Relaxed structures from a DFT study of gaseous MnCp; name: (cyclopentadienyl)manganese

They can include metastable forms and fragments. An ion may have rearranged or come apart. Learned potentials proposed many of the starting structures.

The neutral form of MnCp (5 C, 5 H and 1 Mn atoms, septet), relaxed in ωB97X-D3(BJ):
11
pbc="F F F"
Mn -1.379 1.203 -0.418
C -0.666 -0.855 0.56
C -0.273 -0.877 -0.802
C 0.683 0.151 -0.999
C 0.881 0.808 0.241
C 0.047 0.187 1.204
H -1.377 -1.522 1.027
H -0.631 -1.565 -1.555
H 1.182 0.385 -1.929
H 1.557 1.631 0.423
H -0.025 0.454 2.249

The cation of MnCp (5 C, 5 H and 1 Mn atoms, charge +1, sextet), relaxed in ωB97X-D3(BJ):
11
pbc="F F F"
Mn -1.278 1.118 -0.377
C -0.686 -0.846 0.554
C -0.295 -0.861 -0.815
C 0.666 0.172 -1.01
C 0.87 0.824 0.239
C 0.034 0.195 1.206
H -1.383 -1.526 1.023
H -0.642 -1.556 -1.567
H 1.174 0.4 -1.937
H 1.56 1.635 0.427
H -0.021 0.445 2.256

The anion of MnCp (5 C, 5 H and 1 Mn atoms, charge -1, sextet), relaxed in ωB97X-D3(BJ):
11
pbc="F F F"
Mn -1.651 1.444 -0.482
C -0.628 -0.887 0.566
C -0.241 -0.901 -0.795
C 0.714 0.125 -0.989
C 0.916 0.774 0.252
C 0.087 0.148 1.213
H -1.355 -1.543 1.027
H -0.617 -1.572 -1.557
H 1.195 0.378 -1.925
H 1.579 1.611 0.432
H 0.002 0.424 2.256
